Relaxed structures from a DFT study of interstitial O next to interstitial O in HfZrO4 (Pc)

They can include metastable forms and reference structures, such as a clean host or a free molecule. Learned potentials proposed many of the starting structures, and made any amorphous part.

A periodic cell (Hf24O98Zr24), relaxed in r2SCAN:
146
Lattice="-5.2808 -10.1022 5.078 -5.2348 5.0511 -10.1561 5.2962 -5.0511 -10.1561" pbc="T T T"
Zr -0.095 -1.175 -17.77
O -1.289 -4.893 -16.489
O -1.315 0.206 -16.478
O -0.658 -2.19 -15.943
O -3.17 -2.968 -15.688
Hf -2.413 -6.249 -15.254
Hf 0.245 -3.878 -15.233
Hf -2.375 -1.163 -15.19
O -3.822 -5.26 -13.992
O -1.173 -4.854 -14.004
O -1.167 0.196 -13.962
O -3.8 -0.184 -13.936
O -4.564 -7.939 -13.457
O -1.923 -7.203 -13.462
O 0.72 -2.89 -13.402
O -4.574 -2.922 -13.32
O -1.9 -2.114 -13.344
Zr -2.76 -3.843 -12.763
Zr -2.775 -8.902 -12.733
Zr -5.382 -6.229 -12.712
Zr -0.104 -6.23 -12.748
Zr 2.52 -3.859 -12.676
Zr -0.116 -1.187 -12.681
Zr -2.743 1.182 -12.67
O -1.409 -9.941 -11.461
O -4.008 -5.2 -11.479
O -1.34 -4.791 -11.485
O -4.002 -10.287 -11.418
O 1.241 -5.25 -11.392
O 3.867 -4.88 -11.4
O -4.009 -0.198 -11.407
O -1.367 0.191 -11.401
O -0.749 -7.278 -11.068
O -3.395 -7.856 -10.99
O -5.957 -7.224 -10.85
O -3.295 -2.885 -10.843
O 1.947 -2.863 -10.837
O -5.946 -2.159 -10.828
O -0.656 -2.166 -10.822
O -3.317 2.181 -10.844
Hf -2.463 -6.132 -10.359
Hf 0.125 -8.99 -10.33
Hf -2.43 -11.288 -10.15
Hf -5.069 -3.861 -10.187
Hf -2.424 -1.192 -10.154
Hf -5.062 1.17 -10.162
Hf -5.048 -8.916 -10.15
Hf 2.788 -6.261 -10.15
Hf 0.21 -3.873 -10.14
O -3.822 -5.291 -8.95
O -3.828 -10.31 -8.898
O -1.134 -9.954 -8.919
O -2.169 -7.554 -8.897
O 0.444 -7.553 -8.863
O 1.494 -5.162 -8.85
O -1.215 -4.961 -8.941
O 4.09 -4.877 -8.882
O -6.454 -4.84 -8.906
O -3.807 -0.207 -8.885
O -6.415 0.175 -8.884
O -1.198 0.172 -8.872
O -1.931 -12.257 -8.315
O -7.206 -7.198 -8.319
O 3.279 -7.224 -8.315
O -4.555 -2.927 -8.345
O 0.688 -2.917 -8.274
O -1.914 -2.197 -8.329
O -7.205 -2.131 -8.316
O -4.577 2.151 -8.319
O -4.616 -7.995 -8.232
Zr -2.773 -3.909 -7.659
Zr -0.105 -11.257 -7.624
Zr -5.407 -6.239 -7.634
Zr -8.032 -3.861 -7.622
Zr 2.549 -3.839 -7.59
Zr -5.366 -1.213 -7.624
Zr -0.13 -1.186 -7.6
Zr -2.77 1.17 -7.617
Zr -2.825 -9.002 -7.513
Zr 2.629 -8.974 -7.546
O 0.73 -7.988 -7.507
O -1.896 -7.125 -7.54
Zr -0.059 -6.04 -7.468
O -3.99 -5.267 -6.37
O -6.648 -4.875 -6.364
O -4.014 -10.318 -6.319
O 1.306 -10.339 -6.346
O -1.351 -9.897 -6.324
O -9.294 -5.247 -6.344
O 1.344 -5.208 -6.263
O -1.323 -4.758 -6.329
O -4.007 -0.2 -6.334
O -1.391 0.193 -6.331
O -0.705 -12.296 -5.801
O -5.951 -7.23 -5.754
O -8.599 -2.895 -5.786
O -3.323 -2.869 -5.825
O 1.941 -2.836 -5.76
O -5.966 -2.215 -5.812
O -3.327 2.184 -5.782
O -0.67 -2.142 -5.73
O -3.316 -8.002 -5.602
O -0.587 -7.07 -5.468
Hf 0.171 -13.993 -5.091
Hf -2.426 -11.276 -5.068
Hf 0.22 -8.903 -5.07
Hf -7.71 -6.219 -5.093
Hf -2.431 -6.237 -5.064
Hf -5.064 -3.898 -5.114
Hf -2.44 -1.183 -5.082
Hf -5.101 -8.938 -5.044
Hf 0.21 -3.826 -5.02
O -3.843 -10.33 -3.8
O -1.2 -9.895 -3.817
O -9.103 -5.25 -3.821
O -3.852 -5.263 -3.844
O -6.472 -4.858 -3.842
O -1.221 -4.824 -3.803
O -3.814 -0.175 -3.812
O -1.197 0.215 -3.799
O -1.933 -12.249 -3.261
O -7.225 -7.223 -3.272
O -4.56 -2.886 -3.33
O -1.937 -2.157 -3.264
O -4.618 -7.992 -3.198
O -1.999 -7.164 -3.167
O 0.693 -2.882 -3.211
Zr -5.439 -6.263 -2.581
Zr -2.787 -3.875 -2.571
Zr -2.79 -8.918 -2.539
Zr -0.169 -6.224 -2.549
Zr -0.171 -1.169 -2.529
O -4.029 -10.283 -1.254
O -1.397 -9.903 -1.272
O -4.044 -5.287 -1.309
O -1.412 -4.849 -1.252
O -3.379 -2.867 -0.808
O -3.335 -7.921 -0.678
O -5.987 -7.237 -0.714
O -0.736 -2.188 -0.68
Hf -2.458 -11.246 0.007
Hf -5.091 -8.92 -0.006
Hf -2.469 -6.208 0.001
O -3.827 -5.074 1.231
O -3.858 -10.279 1.272
O -4.571 -7.893 1.796
